Relaxed structures: Si0.09375Ge0.90625/ZnS0.4375Te0.5625 on GaAs(110)

Each layer is strained to the substrate's lattice, and an alloy is one quasirandom cell.

A superlattice of the two layers (Ge58S14Si6Te18Zn32), relaxed in r2SCAN:
128
Lattice="7.9917 0 0 0 11.302 0 0 0 32.4978" pbc="T T T"
Ge 2 4.278 1.03
Ge 5.997 4.28 1
Ge 1.96 9.991 0.977
Ge 6.04 10 1.053
Ge 3.993 0.018 1.226
Si 0.01 0.06 1.208
Ge 0.008 5.652 1.195
Ge 3.993 5.662 1.181
Si 0.005 1.561 3.033
Ge 6.032 2.957 3.049
Ge 1.997 8.624 3.009
Ge 4.003 1.591 3.073
Ge 1.971 2.949 3.076
Ge 0.006 7.218 3.066
Ge 4.002 7.231 3.051
Ge 6.007 8.633 3.071
Ge 3.997 0.142 5.036
Ge 0.013 0.164 5.003
Ge 6.009 4.371 5.039
Ge 0.013 5.779 5.046
Ge 3.997 5.776 5.034
Ge 2 10.033 5.01
Ge 1.997 4.345 5.089
Ge 6.007 10.046 5.06
Ge 0.038 1.553 7.04
Ge 3.971 1.575 7.016
Ge 6.005 2.952 7.024
Ge 0.011 7.214 7.019
Ge 4.003 7.22 7.021
Ge 1.997 8.636 7.021
Si 2 2.958 7.052
Ge 6.012 8.631 7.05
Ge 3.998 0.139 8.989
Si 0.013 0.168 9.019
Ge 2.001 4.355 9.01
Ge 6.008 4.381 8.997
Ge 0.013 5.787 8.996
Ge 4 5.78 9
Ge 1.971 10.057 9.021
Ge 6.035 10.067 9.035
Si 0.005 1.539 10.944
Ge 4.008 1.565 10.954
Ge 1.974 2.932 11.016
Ge 6.035 2.946 10.971
Ge 0.008 7.185 10.997
Ge 4.003 7.197 10.988
Ge 1.999 8.604 11.004
Ge 6.007 8.619 11.026
Ge 0.017 0.188 12.928
Ge 3.991 0.178 12.939
Ge 2.001 4.339 13.047
Ge 6.004 4.368 12.968
Ge 0.016 5.778 12.994
Ge 3.993 5.782 12.985
Ge 2.003 10.075 12.962
Ge 6.001 10.07 13.013
Ge 5.991 2.769 14.818
Ge 1.995 8.547 14.877
Ge 6.007 8.494 14.909
Ge 0.052 1.44 15.03
Ge 3.941 1.428 15.021
Si 1.997 2.876 14.974
Ge 0.034 7.122 15.026
Ge 3.971 7.117 15.04
Zn 3.999 11.035 16.736
S 1.968 4.108 16.889
Zn 0.16 5.708 16.934
S 1.983 9.732 16.947
S 6.019 9.724 16.922
Zn 0.019 11.168 16.869
Te 6.008 4.185 17.03
Zn 3.817 5.678 16.952
Zn 1.86 2.642 18.76
Zn 5.977 8.22 18.771
S 0.08 1.133 18.897
Te 3.958 1.152 18.901
S 0.044 7.028 18.894
S 3.927 7.025 18.898
Zn 1.984 8.377 18.94
Zn 6.181 2.447 18.967
Zn 3.973 5.732 20.822
Zn 0.013 5.768 20.836
Te 1.973 4.111 20.923
Te 6.009 4.14 20.928
S 1.943 9.675 20.948
Te 6.006 9.686 20.944
Zn 0.152 11.167 20.851
Zn 3.799 11.037 21.018
Te 0.038 1.166 23.134
Zn 5.988 2.723 23.083
Te 0.045 6.963 23.142
Te 3.948 6.978 23.137
Zn 1.972 8.638 23.092
Te 3.933 1.176 23.162
Zn 1.972 2.877 23.26
Zn 6.014 8.497 23.271
S 1.959 4.128 25.232
S 1.963 9.689 25.227
S 6.02 9.701 25.246
Zn 3.983 10.88 25.221
Te 5.995 4.111 25.259
Zn 3.815 5.541 25.337
Zn 0.141 5.57 25.332
Zn 0.012 11.012 25.321
Zn 1.855 2.659 27.04
Zn 5.973 8.2 27.042
S 0.075 1.139 27.194
Te 3.948 1.163 27.24
Zn 6.172 2.463 27.25
S 0.034 7.021 27.162
S 3.926 7.014 27.157
Zn 1.979 8.364 27.188
Zn 3.976 5.701 29.086
Zn 7.981 5.756 29.116
Zn 0.145 11.124 29.142
Te 1.957 4.118 29.19
Te 6.008 4.124 29.232
S 1.942 9.646 29.205
Te 6.011 9.647 29.215
Zn 3.809 10.987 29.341
Te 0.015 1.268 31.409
Te 3.979 1.29 31.412
Te 0.024 7.021 31.42
Te 3.974 7.037 31.387
Zn 1.976 8.745 31.418
Zn 6.001 2.938 31.544
Zn 1.989 2.963 31.553
Zn 6.013 8.622 31.623
